Relaxed structures: P6422 TaSi2(10-10) on P21/m Bi2In4S9(001)

3 cells of TaSi2(10-10) on 2 of Bi2In4S9(001), with [1-21-3] along [010]; the film is strained by −2.1% and −4.8% in the plane and +1.4% along its normal. The learned potential PET-MAD placed the film on the substrate, for up to three pairs of terminations. DFT then relaxed up to 6 Å on each side of the interface, with the rest of the substrate held and the rest of the film rigid, and the same atoms of each slab alone.

The interface (16 Bi, 32 In, 72 S, 54 Si and 27 Ta atoms), relaxed in r2SCAN+rVV10:
201
Lattice="7.8496 0 0 0 11.127 0 0 0 57.6" pbc="T T F"
S 2.934 2.212 6.707
S 6.859 2.212 6.707
S 0.987 8.761 7.222
S 4.912 8.761 7.222
In 0.974 3.622 7.589
In 4.898 3.622 7.589
S 2.939 5.414 8.005
S 6.864 5.414 8.005
Bi 0.988 0.069 8.122
Bi 4.913 0.069 8.122
In 2.947 7.975 8.822
In 6.872 7.975 8.822
S 2.95 10.498 9.781
S 6.874 10.498 9.781
S 0.979 2.996 10.065
S 4.903 2.996 10.065
In 2.941 4.548 10.45
In 6.866 4.548 10.45
S 0.984 7.207 10.371
S 4.908 7.207 10.371
Bi 0.981 10.96 12.496
Bi 4.906 10.96 12.496
S 2.944 1.674 12.841
S 6.868 1.674 12.841
S 2.944 5.205 12.826
S 6.868 5.205 12.826
In 0.981 6.854 12.869
In 4.906 6.854 12.869
S 2.944 8.853 13.218
S 6.868 8.853 13.218
S 0.981 10.969 15.084
S 4.906 10.969 15.084
In 2.944 1.841 15.434
In 6.868 1.841 15.434
S 0.981 3.49 15.476
S 4.906 3.49 15.476
S 0.981 7.021 15.461
S 4.906 7.021 15.461
Bi 2.944 8.863 15.807
Bi 6.868 8.863 15.807
In 0.981 4.766 17.561
In 4.906 4.766 17.561
S 2.944 0.719 17.68
S 6.868 0.719 17.68
S 2.944 6.057 18.35
S 6.868 6.057 18.35
S 0.981 9.226 19.203
S 4.906 9.226 19.203
In 0.981 0.733 19.287
In 4.906 0.733 19.287
S 0.981 3.285 19.674
S 4.906 3.285 19.674
In 2.944 4.758 20.698
In 6.868 4.758 20.698
Bi 2.944 8.914 21.004
Bi 6.868 8.914 21.004
S 2.944 0.433 21.179
S 6.868 0.433 21.179
S 0.981 6.323 21.521
S 4.906 6.323 21.521
S 2.944 3.588 22.98
S 6.868 3.588 22.98
S 0.981 9.478 23.322
S 4.906 9.478 23.322
Bi 0.981 0.997 23.497
Bi 4.906 0.997 23.497
In 0.981 5.153 23.802
In 4.906 5.153 23.802
S 2.944 6.626 24.827
S 6.868 6.626 24.827
In 2.944 9.178 25.214
In 6.868 9.178 25.214
S 2.944 0.685 25.298
S 6.868 0.685 25.298
S 0.981 3.854 26.151
S 4.906 3.854 26.151
S 0.981 9.192 26.821
S 4.906 9.192 26.821
In 2.944 5.145 26.94
In 6.868 5.145 26.94
Bi 0.981 1.049 28.694
Bi 4.906 1.049 28.694
S 2.944 2.89 29.04
S 6.868 2.89 29.04
S 2.944 6.421 29.025
S 6.868 6.421 29.025
In 0.981 8.07 29.067
In 4.906 8.07 29.067
S 2.944 10.069 29.417
S 6.868 10.069 29.417
S 0.981 1.058 31.282
S 4.906 1.058 31.282
In 2.944 3.057 31.632
In 6.868 3.057 31.632
S 0.981 4.706 31.675
S 4.906 4.706 31.675
S 0.981 8.237 31.66
S 4.906 8.237 31.66
Bi 2.944 10.078 32.005
Bi 6.868 10.078 32.005
In 0.934 6.303 33.482
S 6.78 2.807 34.14
In 4.942 5.06 34.118
S 2.985 2.796 34.176
S 4.987 10.523 34.453
S 3.037 6.725 34.629
S 6.728 6.831 34.693
S 0.915 10.73 34.672
In 4.906 1.693 35.526
In 0.914 1.946 35.504
Bi 2.983 9.636 35.928
S 4.953 4.275 36.55
S 1.034 4.115 36.938
In 2.963 5.708 37.087
In 6.861 6.026 37.156
Bi 6.681 9.73 37.177
S 1.086 7.725 37.347
S 3.462 0.679 37.423
S 4.72 7.913 37.452
S 6.952 1.768 37.715
Ta 5.341 0.439 39.187
Ta 0.091 3.863 39.222
Ta 2.759 7.759 39.151
Si 1.541 9.818 39.846
Si 1.339 1.902 39.945
Si 3.822 5.649 39.908
Si 6.819 6.032 39.862
Si 6.504 9.423 39.884
Si 4.154 2.419 39.957
Si 1.397 5.87 40.369
Si 4.039 9.622 40.413
Si 6.632 2.164 40.581
Ta 2.529 3.782 41.35
Ta 5.191 7.456 41.345
Ta 7.79 0.022 41.361
Ta 2.915 0.579 41.396
Ta 5.511 4.316 41.355
Ta 0.255 7.989 41.36
Si 2.725 7.747 42.005
Si 5.353 0.323 42.068
Si 0.099 4.014 42.069
Si 1.604 9.817 42.737
Si 1.232 1.931 42.76
Si 4.213 2.42 42.75
Si 3.845 5.653 42.752
Si 6.827 6.117 42.767
Si 6.473 9.348 42.764
Ta 6.647 2.174 43.423
Ta 1.415 5.885 43.368
Ta 4.035 9.588 43.379
Si 2.95 0.663 44.071
Si 2.492 3.686 44.074
Si 5.568 4.375 44.072
Si 5.112 7.393 44.065
Si 0.339 8.083 44.067
Si 7.733 11.095 44.066
Si 5.34 0.316 44.74
Si 0.11 4.034 44.742
Si 2.724 7.738 44.726
Ta 1.216 1.852 45.519
Ta 4.23 2.497 45.523
Ta 3.832 5.561 45.519
Ta 6.847 6.206 45.523
Ta 6.449 9.27 45.519
Ta 1.614 9.915 45.523
Si 6.649 2.176 46.292
Si 1.415 5.885 46.292
Si 4.032 9.594 46.292
Si 7.748 0.041 46.937
Si 2.931 0.602 46.937
Si 2.515 3.75 46.937
Si 5.548 4.311 46.937
Si 5.131 7.459 46.937
Si 0.315 8.02 46.937
Ta 5.338 0.321 47.582
Ta 0.105 4.03 47.582
Ta 2.722 7.739 47.582
Si 1.141 1.801 48.229
Si 4.308 2.552 48.232
Si 3.757 5.51 48.229
Si 6.924 6.261 48.232
Si 6.374 9.219 48.229
Si 1.691 9.97 48.232
Si 6.649 2.176 49.07
Si 1.416 5.885 49.07
Si 4.032 9.594 49.07
Ta 2.946 0.715 49.659
Ta 2.5 3.635 49.659
Ta 5.563 4.424 49.659
Ta 5.117 7.344 49.659
Ta 0.33 8.133 49.659
Ta 7.733 11.053 49.659
Si 5.341 0.323 50.423
Si 0.108 4.032 50.423
Si 2.724 7.74 50.423
Si 0.905 1.846 50.943
Si 3.521 5.556 50.943
Si 6.138 9.264 50.943
Si 4.547 2.509 50.956
Si 7.163 6.218 50.956
Si 1.93 9.927 50.956

The strained slab of P6422 TaSi2(10-10) alone (54 Si and 27 Ta atoms), relaxed in r2SCAN+rVV10:
81
Lattice="7.8496 0 0 0 11.127 0 0 0 25.6" pbc="T T F"
Ta 5.335 0.338 6.969
Ta 0.101 4.047 6.969
Ta 2.72 7.757 6.969
Si 1.391 1.982 7.295
Si 4.059 2.412 7.302
Si 4.005 5.689 7.296
Si 6.678 6.121 7.302
Si 6.625 9.399 7.295
Si 1.444 9.829 7.302
Si 6.641 2.195 8.082
Si 1.409 5.904 8.082
Si 4.025 9.612 8.083
Ta 7.79 0.072 8.906
Ta 2.882 0.611 8.906
Ta 2.556 3.781 8.907
Ta 5.499 4.321 8.906
Ta 5.173 7.489 8.906
Ta 0.267 8.029 8.907
Si 5.336 0.34 9.632
Si 0.102 4.049 9.632
Si 2.72 7.759 9.632
Si 1.234 1.958 10.31
Si 4.205 2.433 10.309
Si 3.85 5.667 10.31
Si 6.822 6.142 10.31
Si 6.467 9.376 10.309
Si 1.589 9.851 10.31
Ta 6.644 2.195 10.967
Ta 1.411 5.904 10.967
Ta 4.028 9.614 10.967
Si 2.944 0.686 11.629
Si 2.495 3.705 11.629
Si 5.561 4.395 11.629
Si 5.111 7.414 11.629
Si 0.328 8.104 11.629
Si 7.728 11.123 11.629
Si 5.336 0.341 12.311
Si 0.102 4.051 12.312
Si 2.719 7.759 12.312
Ta 1.212 1.873 13.081
Ta 4.226 2.518 13.084
Ta 3.828 5.582 13.081
Ta 6.843 6.227 13.084
Ta 6.445 9.291 13.081
Ta 1.609 9.936 13.084
Si 6.644 2.197 13.854
Si 1.411 5.906 13.854
Si 4.028 9.615 13.854
Si 7.744 0.062 14.498
Si 2.927 0.623 14.498
Si 2.511 3.771 14.498
Si 5.544 4.332 14.498
Si 5.127 7.48 14.498
Si 0.311 8.041 14.498
Ta 5.334 0.343 15.143
Ta 0.101 4.051 15.143
Ta 2.717 7.76 15.143
Si 1.137 1.822 15.79
Si 4.303 2.573 15.794
Si 3.753 5.531 15.79
Si 6.92 6.282 15.794
Si 6.37 9.24 15.79
Si 1.687 9.991 15.794
Si 6.645 2.197 16.631
Si 1.412 5.906 16.631
Si 4.028 9.615 16.631
Ta 2.942 0.736 17.221
Ta 2.496 3.656 17.22
Ta 5.559 4.445 17.221
Ta 5.112 7.365 17.22
Ta 0.326 8.154 17.221
Ta 7.729 11.074 17.22
Si 5.337 0.344 17.985
Si 0.103 4.052 17.985
Si 2.72 7.761 17.985
Si 0.901 1.867 18.504
Si 4.543 2.53 18.517
Si 3.517 5.577 18.504
Si 7.159 6.239 18.517
Si 6.134 9.285 18.504
Si 1.926 9.948 18.517

The interface (16 Bi, 32 In, 72 S, 54 Si and 27 Ta atoms), relaxed in r2SCAN+rVV10:
201
Lattice="7.8496 0 0 0 11.127 0 0 0 57.6" pbc="T T F"
S 2.253 0.038 6.684
S 6.178 0.038 6.684
In 1.527 2.415 7.13
In 5.452 2.415 7.13
S 3.44 3.932 7.107
S 7.365 3.932 7.107
In 0.333 10.594 8.333
In 4.257 10.594 8.333
S 0.827 8.088 8.443
S 4.752 8.088 8.443
S 0.979 1.736 9.476
S 4.903 1.736 9.476
In 3.086 3.481 9.952
In 7.011 3.481 9.952
Bi 2.799 7.756 10.286
Bi 6.724 7.756 10.286
S 2.897 10.298 10.518
S 6.821 10.298 10.518
S 1.104 5.033 10.643
S 5.029 5.033 10.643
S 2.944 2.372 12.259
S 6.868 2.372 12.259
S 0.981 8.262 12.601
S 4.906 8.262 12.601
Bi 0.981 10.908 12.777
Bi 4.906 10.908 12.777
In 0.981 3.938 13.082
In 4.906 3.938 13.082
S 2.944 5.41 14.106
S 6.868 5.41 14.106
In 2.944 7.962 14.494
In 6.868 7.962 14.494
S 2.944 10.596 14.578
S 6.868 10.596 14.578
S 0.981 2.639 15.431
S 4.906 2.639 15.431
S 0.981 7.976 16.101
S 4.906 7.976 16.101
In 2.944 3.929 16.22
In 6.868 3.929 16.22
Bi 0.981 10.96 17.974
Bi 4.906 10.96 17.974
S 2.944 1.674 18.319
S 6.868 1.674 18.319
S 2.944 5.205 18.304
S 6.868 5.205 18.304
In 0.981 6.854 18.346
In 4.906 6.854 18.346
S 2.944 8.853 18.696
S 6.868 8.853 18.696
S 0.981 10.969 20.562
S 4.906 10.969 20.562
In 2.944 1.841 20.912
In 6.868 1.841 20.912
S 0.981 7.021 20.939
S 4.906 7.021 20.939
S 0.981 3.49 20.954
S 4.906 3.49 20.954
Bi 2.944 8.863 21.285
Bi 6.868 8.863 21.285
In 0.981 4.766 23.039
In 4.906 4.766 23.039
S 2.944 0.719 23.158
S 6.868 0.719 23.158
S 2.944 6.057 23.828
S 6.868 6.057 23.828
S 0.981 9.226 24.681
S 4.906 9.226 24.681
In 0.981 0.733 24.764
In 4.906 0.733 24.764
S 0.981 3.285 25.152
S 4.906 3.285 25.152
In 2.944 4.758 26.176
In 6.868 4.758 26.176
Bi 2.944 8.914 26.482
Bi 6.868 8.914 26.482
S 2.944 0.433 26.657
S 6.868 0.433 26.657
S 0.981 6.323 26.999
S 4.906 6.323 26.999
S 2.944 3.588 28.458
S 6.868 3.588 28.458
S 0.981 9.478 28.8
S 4.906 9.478 28.8
Bi 0.981 0.997 28.975
Bi 4.906 0.997 28.975
In 0.981 5.153 29.28
In 4.906 5.153 29.28
S 2.944 6.626 30.305
S 6.868 6.626 30.305
In 2.944 9.178 30.692
In 6.868 9.178 30.692
S 2.944 0.685 30.776
S 6.868 0.685 30.776
S 0.981 3.854 31.629
S 4.906 3.854 31.629
S 0.981 9.192 32.299
S 4.906 9.192 32.299
In 2.944 5.145 32.418
In 6.868 5.145 32.418
Bi 1.025 0.969 34.089
Bi 5.045 1.035 34.217
S 2.948 2.796 34.293
S 2.987 6.423 34.484
S 6.913 6.394 34.529
In 4.987 8.045 34.505
In 1.023 8.072 34.551
S 6.97 2.939 34.684
S 2.947 10.217 34.653
S 6.857 10.038 34.966
S 4.967 1.133 36.826
In 3.136 2.982 36.798
S 1.256 1.269 37.052
S 4.46 7.926 37.105
S 1.07 8.166 37.107
In 6.923 3.383 37.218
S 1.302 4.782 37.28
S 4.734 4.876 37.372
Bi 3.001 10.139 37.353
Bi 7.053 9.927 37.621
Ta 2.923 4.807 39.13
Ta 0.266 0.99 39.283
Ta 5.294 8.377 39.298
Si 3.908 2.664 39.899
Si 6.912 3.08 39.916
Si 6.627 6.386 39.883
Si 1.677 6.814 39.957
Si 1.387 10.074 40.025
Si 4.282 10.515 39.997
Si 1.538 2.934 40.474
Si 6.711 10.287 40.556
Si 4.114 6.551 40.664
Ta 2.622 0.786 41.421
Ta 5.597 1.325 41.374
Ta 5.275 4.433 41.433
Ta 0.33 5.009 41.412
Ta 0.021 8.166 41.425
Ta 2.993 8.703 41.432
Si 0.18 1.019 42.125
Si 2.803 4.739 42.096
Si 5.435 8.439 42.151
Si 3.94 2.648 42.816
Si 6.925 3.116 42.837
Si 6.546 6.349 42.821
Si 1.679 6.814 42.813
Si 1.317 10.058 42.829
Si 4.298 10.551 42.822
Ta 1.508 2.875 43.441
Ta 4.112 6.584 43.475
Ta 6.732 10.298 43.48
Si 2.578 0.681 44.139
Si 5.656 1.371 44.128
Si 5.194 4.385 44.129
Si 0.423 5.08 44.125
Si 7.811 8.093 44.13
Si 3.045 8.789 44.139
Si 0.193 1.03 44.804
Si 2.807 4.729 44.798
Si 5.427 8.441 44.812
Ta 3.917 2.556 45.582
Ta 6.932 3.201 45.586
Ta 6.534 6.265 45.582
Ta 1.699 6.91 45.586
Ta 1.301 9.974 45.582
Ta 4.315 10.619 45.586
Si 1.501 2.879 46.355
Si 4.117 6.588 46.355
Si 6.734 10.297 46.355
Si 2.6 0.745 47
Si 5.633 1.306 47
Si 5.216 4.454 47
Si 0.4 5.015 47
Si 7.833 8.163 47
Si 3.016 8.724 47
Ta 0.19 1.025 47.645
Ta 2.807 4.734 47.645
Ta 5.423 8.443 47.645
Si 3.842 2.504 48.292
Si 7.009 3.256 48.295
Si 6.459 6.213 48.292
Si 1.776 6.965 48.295
Si 1.226 9.922 48.292
Si 4.393 10.674 48.295
Si 1.501 2.88 49.133
Si 4.118 6.589 49.133
Si 6.734 10.298 49.133
Ta 2.585 0.63 49.722
Ta 5.648 1.419 49.722
Ta 5.202 4.339 49.722
Ta 0.415 5.128 49.722
Ta 7.818 8.048 49.722
Ta 3.032 8.837 49.722
Si 0.193 1.026 50.486
Si 2.809 4.735 50.486
Si 5.426 8.444 50.486
Si 3.606 2.55 51.006
Si 7.248 3.212 51.019
Si 6.223 6.259 51.006
Si 2.015 6.921 51.019
Si 0.99 9.968 51.006
Si 4.632 10.63 51.019

The interface (16 Bi, 32 In, 72 S, 54 Si and 27 Ta atoms), relaxed in r2SCAN+rVV10:
201
Lattice="7.8496 0 0 0 11.127 0 0 0 57.6" pbc="T T F"
S 2.934 2.212 6.641
S 6.859 2.212 6.641
S 0.987 8.761 7.156
S 4.912 8.761 7.156
In 0.974 3.622 7.523
In 4.898 3.622 7.523
S 2.939 5.414 7.939
S 6.864 5.414 7.939
Bi 0.988 0.069 8.056
Bi 4.913 0.069 8.056
In 2.947 7.975 8.757
In 6.872 7.975 8.757
S 2.95 10.498 9.715
S 6.874 10.498 9.715
S 0.979 2.996 9.999
S 4.903 2.996 9.999
S 0.984 7.207 10.305
S 4.908 7.207 10.305
In 2.941 4.548 10.384
In 6.866 4.548 10.384
Bi 0.981 10.96 12.43
Bi 4.906 10.96 12.43
S 2.944 1.674 12.775
S 6.868 1.674 12.775
S 2.944 5.205 12.761
S 6.868 5.205 12.761
In 0.981 6.854 12.803
In 4.906 6.854 12.803
S 2.944 8.853 13.152
S 6.868 8.853 13.152
S 0.981 10.969 15.018
S 4.906 10.969 15.018
In 2.944 1.841 15.368
In 6.868 1.841 15.368
S 0.981 3.49 15.41
S 4.906 3.49 15.41
S 0.981 7.021 15.396
S 4.906 7.021 15.396
Bi 2.944 8.863 15.741
Bi 6.868 8.863 15.741
In 0.981 4.766 17.495
In 4.906 4.766 17.495
S 2.944 0.719 17.614
S 6.868 0.719 17.614
S 2.944 6.057 18.284
S 6.868 6.057 18.284
S 0.981 9.226 19.137
S 4.906 9.226 19.137
In 0.981 0.733 19.221
In 4.906 0.733 19.221
S 0.981 3.285 19.608
S 4.906 3.285 19.608
In 2.944 4.758 20.633
In 6.868 4.758 20.633
Bi 2.944 8.914 20.938
Bi 6.868 8.914 20.938
S 2.944 0.433 21.113
S 6.868 0.433 21.113
S 0.981 6.323 21.455
S 4.906 6.323 21.455
S 2.944 3.588 22.914
S 6.868 3.588 22.914
S 0.981 9.478 23.256
S 4.906 9.478 23.256
Bi 0.981 0.997 23.431
Bi 4.906 0.997 23.431
In 0.981 5.153 23.737
In 4.906 5.153 23.737
S 2.944 6.626 24.761
S 6.868 6.626 24.761
In 2.944 9.178 25.149
In 6.868 9.178 25.149
S 2.944 0.685 25.232
S 6.868 0.685 25.232
S 0.981 3.854 26.085
S 4.906 3.854 26.085
S 0.981 9.192 26.755
S 4.906 9.192 26.755
In 2.944 5.145 26.874
In 6.868 5.145 26.874
Bi 0.981 1.049 28.628
Bi 4.906 1.049 28.628
S 2.944 2.89 28.974
S 6.868 2.89 28.974
S 2.944 6.421 28.959
S 6.868 6.421 28.959
In 0.981 8.07 29.001
In 4.906 8.07 29.001
S 2.944 10.069 29.351
S 6.868 10.069 29.351
S 0.981 1.058 31.217
S 4.906 1.058 31.217
In 2.944 3.057 31.567
In 6.868 3.057 31.567
S 0.981 4.706 31.609
S 4.906 4.706 31.609
S 0.981 8.237 31.594
S 4.906 8.237 31.594
Bi 2.944 10.078 31.939
Bi 6.868 10.078 31.939
In 0.985 6.083 33.629
In 4.892 6.064 33.642
S 3.008 1.878 33.777
S 6.87 1.899 33.782
S 2.947 7.232 34.569
S 6.866 7.178 34.67
S 1.082 10.4 34.976
S 4.982 10.38 34.991
In 1.036 1.858 35.288
In 4.954 1.855 35.405
S 0.93 4.39 35.619
S 4.797 4.42 35.669
Bi 6.954 9.835 36.657
Bi 3.023 9.815 36.846
In 6.792 5.482 36.875
In 2.83 5.619 36.932
S 7.125 1.427 37.195
S 3.275 1.517 37.324
S 1.113 7.784 37.348
S 4.888 7.737 37.45
Si 3.988 1.146 39.429
Si 7.279 1.232 39.401
Si 6.701 4.813 39.395
Si 2.17 4.924 39.383
Si 1.459 8.31 39.437
Si 4.757 8.397 39.524
Si 1.704 1.067 40.135
Si 4.414 4.831 40.104
Si 7.056 8.53 40.185
Ta 5.584 2.652 40.846
Ta 0.577 3.3 40.817
Ta 2.965 10.031 40.754
Ta 5.808 10.683 40.777
Ta 0.359 6.34 40.917
Ta 3.189 6.942 40.956
Si 3.071 2.941 41.4
Si 5.706 6.667 41.424
Si 0.464 10.369 41.5
Si 4.194 0.864 42.242
Si 7.186 1.335 42.259
Si 6.826 4.575 42.284
Si 1.965 5.004 42.292
Si 1.587 8.292 42.3
Si 4.562 8.754 42.287
Ta 1.767 1.1 42.898
Ta 4.396 4.809 42.889
Ta 7.003 8.511 42.918
Si 5.464 2.605 43.546
Si 0.688 3.288 43.55
Si 2.85 10.037 43.547
Si 5.924 10.716 43.531
Si 0.236 6.317 43.566
Si 3.314 6.997 43.583
Si 3.079 2.952 44.214
Si 5.698 6.66 44.23
Si 0.462 10.373 44.217
Ta 4.188 0.775 45.015
Ta 7.202 1.42 45.018
Ta 6.804 4.484 45.015
Ta 1.969 5.129 45.018
Ta 1.571 8.193 45.015
Ta 4.586 8.838 45.018
Si 1.772 1.099 45.784
Si 4.388 4.808 45.784
Si 7.005 8.517 45.784
Si 5.508 2.68 46.444
Si 0.649 3.227 46.445
Si 0.275 6.389 46.444
Si 3.265 6.936 46.445
Si 2.891 10.098 46.444
Si 5.882 10.645 46.445
Ta 3.078 2.953 47.072
Ta 5.695 6.662 47.072
Ta 0.462 10.371 47.072
Si 4.148 0.768 47.764
Si 7.244 1.431 47.767
Si 6.765 4.477 47.764
Si 2.011 5.14 47.767
Si 1.532 8.186 47.764
Si 4.628 8.849 47.767
Si 1.77 1.1 48.379
Si 4.387 4.809 48.379
Si 7.003 8.518 48.379
Ta 5.502 2.645 49.168
Ta 0.658 3.262 49.165
Ta 0.269 6.354 49.168
Ta 3.274 6.971 49.165
Ta 2.886 10.063 49.168
Ta 5.891 10.68 49.165
Si 3.078 2.955 49.935
Si 5.695 6.664 49.935
Si 0.462 10.373 49.935
Si 4.196 0.718 50.709
Si 7.213 1.47 50.7
Si 6.813 4.427 50.709
Si 1.98 5.179 50.7
Si 1.58 8.136 50.709
Si 4.597 8.888 50.7
Ta 1.779 1.093 51.023
Ta 4.396 4.801 51.023
Ta 7.012 8.511 51.023

The strained slab of P6422 TaSi2(10-10) alone (54 Si and 27 Ta atoms), relaxed in r2SCAN+rVV10:
81
Lattice="7.8496 0 0 0 11.127 0 0 0 25.6" pbc="T T F"
Si 4.053 1.067 6.996
Si 7.353 1.138 6.997
Si 2.119 4.847 6.997
Si 6.669 4.776 6.996
Si 1.436 8.485 6.996
Si 4.736 8.556 6.997
Si 1.778 1.103 7.624
Si 4.394 4.812 7.624
Si 7.011 8.521 7.624
Ta 5.575 2.667 8.33
Ta 0.597 3.247 8.33
Ta 0.342 6.376 8.33
Ta 3.214 6.956 8.33
Ta 2.958 10.085 8.33
Ta 5.83 10.665 8.33
Si 3.086 2.958 8.967
Si 5.702 6.667 8.967
Si 0.469 10.376 8.967
Si 4.2 0.874 9.739
Si 7.204 1.332 9.739
Si 6.817 4.583 9.739
Si 1.971 5.041 9.739
Si 1.584 8.292 9.739
Si 4.588 8.75 9.739
Ta 1.778 1.103 10.425
Ta 4.394 4.812 10.425
Ta 7.011 8.521 10.425
Si 5.468 2.615 11.054
Si 0.704 3.299 11.054
Si 0.235 6.324 11.054
Si 3.321 7.008 11.054
Si 2.852 10.033 11.054
Si 5.937 10.717 11.054
Si 3.086 2.958 11.738
Si 5.702 6.667 11.738
Si 0.469 10.376 11.738
Ta 4.195 0.78 12.514
Ta 7.209 1.425 12.518
Ta 6.811 4.489 12.514
Ta 1.976 5.134 12.518
Ta 1.578 8.198 12.514
Ta 4.593 8.843 12.518
Si 1.779 1.105 13.283
Si 4.395 4.814 13.283
Si 7.012 8.523 13.283
Si 5.515 2.685 13.944
Si 0.656 3.232 13.945
Si 0.282 6.394 13.944
Si 3.272 6.941 13.945
Si 2.898 10.103 13.944
Si 5.889 10.65 13.945
Ta 3.085 2.958 14.571
Ta 5.702 6.667 14.571
Ta 0.469 10.376 14.571
Si 4.155 0.773 15.264
Si 7.252 1.437 15.267
Si 6.772 4.482 15.264
Si 2.018 5.146 15.267
Si 1.539 8.191 15.264
Si 4.635 8.854 15.267
Si 1.777 1.105 15.879
Si 4.394 4.814 15.879
Si 7.011 8.523 15.879
Ta 5.509 2.651 16.668
Ta 0.665 3.267 16.665
Ta 0.276 6.36 16.668
Ta 3.281 6.976 16.665
Ta 2.893 10.069 16.668
Ta 5.898 10.685 16.665
Si 3.085 2.961 17.435
Si 5.702 6.67 17.435
Si 0.469 10.379 17.435
Si 4.203 0.723 18.209
Si 7.22 1.475 18.2
Si 6.82 4.432 18.209
Si 1.987 5.184 18.2
Si 1.587 8.141 18.209
Si 4.604 8.893 18.2
Ta 1.786 1.098 18.523
Ta 4.403 4.807 18.523
Ta 7.019 8.516 18.523
